Relaxed structures: F-43m InAs(100) on Fm-3m LaP(100)

2 cells of InAs(100) on 2 of LaP(100), with [001] along [001]; the film is strained by −0.6% and −0.6% in the plane and +0.8% along its normal. The learned potential PET-MAD placed the film on the substrate, for up to three pairs of terminations. DFT then relaxed up to 6 Å on each side of the interface, with the rest of the substrate held and the rest of the film rigid, and the same atoms of each slab alone.

The interface (16 As, 16 In, 16 La and 16 P atoms), relaxed in r2SCAN+rVV10:
64
Lattice="4.2778 4.2778 0 -4.2778 4.2778 0 0 0 60.48" pbc="T T F"
P -0.001 0.009 7.331
P -0.001 4.287 7.331
La -2.137 2.151 7.382
La 2.141 2.151 7.382
La 0.003 0.008 10.325
P 2.133 2.144 10.293
La 0.003 4.286 10.325
P 2.133 6.421 10.293
P 0 0 13.305
La -2.139 2.139 13.305
La 2.139 2.139 13.305
P 0 4.278 13.305
La 0 0 16.33
P -2.139 2.139 16.33
P 2.139 2.139 16.33
La 0 4.278 16.33
P 0 0 19.355
La -2.139 2.139 19.355
La 2.139 2.139 19.355
P 0 4.278 19.355
La 0 0 22.38
P -2.139 2.139 22.38
P 2.139 2.139 22.38
La 0 4.278 22.38
La 2.14 2.145 25.405
La -2.138 2.181 25.385
P 0.036 4.293 25.4
P 4.244 4.293 25.401
P -2.137 6.292 28.345
P -2.137 2.255 28.439
La 0.074 4.31 28.396
La 4.208 4.31 28.397
In -2.136 3.486 30.84
As 0.322 3.825 31.51
As -0.316 8.103 31.511
In 0.036 1.664 33.079
In -0.027 5.941 33.079
As -2.135 5.982 34.634
As 2.143 6.002 34.6
In -2.135 3.853 36.145
In 2.143 3.853 36.145
As 0.004 3.853 37.679
As 0.004 8.13 37.679
In 0.004 1.714 39.214
In 0.004 5.992 39.214
As -2.135 5.992 40.748
As 2.143 5.992 40.748
In -2.135 3.853 42.283
In 2.143 3.853 42.283
As 0.004 3.853 43.818
As 0.004 8.13 43.818
In 0.004 1.714 45.352
In 0.004 5.992 45.352
As -2.135 5.992 46.887
As 2.143 5.992 46.887
In -2.135 3.853 48.421
In 2.143 3.853 48.421
As 0.012 3.847 49.945
As -0.002 8.127 49.943
In 0.003 1.708 51.495
In -0.001 5.987 51.493
As -2.135 5.639 53.108
As 2.14 6.347 53.105
In 2.14 3.855 53.23

The strained slab of F-43m InAs(100) alone (16 As and 16 In atoms), relaxed in r2SCAN+rVV10:
32
Lattice="4.2778 4.2778 0 -4.2778 4.2778 0 0 0 35.84" pbc="T T F"
In -2.132 3.881 6.87
As 0.345 3.88 7.084
As -0.333 8.159 7.084
In 0.006 1.742 8.712
In 0.005 6.02 8.712
As -2.134 6.014 10.258
As 2.144 6.023 10.258
In -2.136 3.88 11.785
In 2.142 3.88 11.785
As 0.003 3.88 13.319
As 0.003 8.158 13.319
In 0.003 1.741 14.854
In 0.003 6.019 14.854
As -2.136 6.019 16.389
As 2.142 6.019 16.389
In -2.136 3.88 17.923
In 2.142 3.88 17.923
As 0.003 3.88 19.458
As 0.003 8.158 19.458
In 0.003 1.741 20.992
In 0.003 6.019 20.992
As -2.136 6.019 22.527
As 2.142 6.019 22.527
In -2.136 3.88 24.062
In 2.142 3.88 24.062
As 0.011 3.874 25.585
As -0.003 8.154 25.583
In 0.002 1.735 27.135
In -0.001 6.015 27.133
As -2.136 5.667 28.749
As 2.139 6.374 28.745
In 2.139 3.882 28.87

The interface (16 As, 16 In, 16 La and 16 P atoms), relaxed in r2SCAN+rVV10:
64
Lattice="4.2778 4.2778 0 -4.2778 4.2778 0 0 0 60.48" pbc="T T F"
P -0.001 0.009 6.641
P -0.001 4.287 6.641
La -2.137 2.151 6.692
La 2.141 2.151 6.692
La 0.003 0.008 9.635
P 2.133 2.144 9.603
La 0.003 4.286 9.635
P 2.133 6.421 9.603
P 0 0 12.615
La -2.139 2.139 12.615
La 2.139 2.139 12.615
P 0 4.278 12.615
La 0 0 15.64
P -2.139 2.139 15.64
P 2.139 2.139 15.64
La 0 4.278 15.64
P 0 0 18.665
La -2.139 2.139 18.665
La 2.139 2.139 18.665
P 0 4.278 18.665
La 0 0 21.69
P -2.139 2.139 21.69
P 2.139 2.139 21.69
La 0 4.278 21.69
La 2.14 6.407 24.648
La 2.14 2.143 24.706
P -4.267 4.283 24.73
P -0.008 4.283 24.73
P 2.142 6.385 27.431
P 2.142 2.182 27.739
La -4.267 4.274 27.742
La -0.005 4.275 27.743
As 2.142 5.526 29.545
In -2.129 6.314 30.412
In -2.129 3.473 30.946
As 0.204 3.053 32.07
As -0.185 7.332 32.07
In -0.035 0.935 33.607
In 0.055 5.213 33.606
As -2.129 5.161 35.151
As 2.149 5.161 35.151
In -2.129 3.022 36.685
In 2.149 3.022 36.685
As 0.01 3.022 38.22
As 0.01 7.3 38.22
In 0.01 0.883 39.755
In 0.01 5.161 39.755
As -2.129 5.161 41.289
As 2.149 5.161 41.289
In -2.129 3.022 42.824
In 2.149 3.022 42.824
As 0.01 3.022 44.358
As 0.01 7.3 44.358
In 0.01 0.883 45.893
In 0.01 5.161 45.893
As -2.129 5.161 47.428
As 2.149 5.161 47.428
In -2.131 2.997 48.954
In 2.147 3.046 48.951
As 0.011 3.026 50.513
As 0.007 7.306 50.512
In 0.511 0.889 51.973
In -0.494 5.17 51.969
As -2.128 5.11 53.899

The strained slab of F-43m InAs(100) alone (16 As and 16 In atoms), relaxed in r2SCAN+rVV10:
32
Lattice="4.2778 4.2778 0 -4.2778 4.2778 0 0 0 38.4" pbc="T T F"
As 2.166 5.164 6.582
In -2.124 2.515 8.504
In 2.154 3.528 8.498
As 0.017 3.024 9.978
As 0.015 7.3 9.978
In 0.034 0.884 11.531
In 0.003 5.162 11.532
As -2.121 5.159 13.062
As 2.157 5.159 13.062
In -2.121 3.02 14.597
In 2.157 3.02 14.597
As 0.018 3.02 16.131
As 0.018 7.298 16.131
In 0.018 0.881 17.666
In 0.018 5.159 17.666
As -2.121 5.159 19.201
As 2.157 5.159 19.201
In -2.121 3.02 20.735
In 2.157 3.02 20.735
As 0.018 3.02 22.27
As 0.018 7.298 22.27
In 0.018 0.881 23.804
In 0.018 5.159 23.804
As -2.121 5.159 25.339
As 2.157 5.159 25.339
In -2.123 2.996 26.865
In 2.155 3.045 26.863
As 0.019 3.025 28.424
As 0.015 7.304 28.423
In 0.519 0.888 29.884
In -0.486 5.168 29.88
As -2.12 5.109 31.81
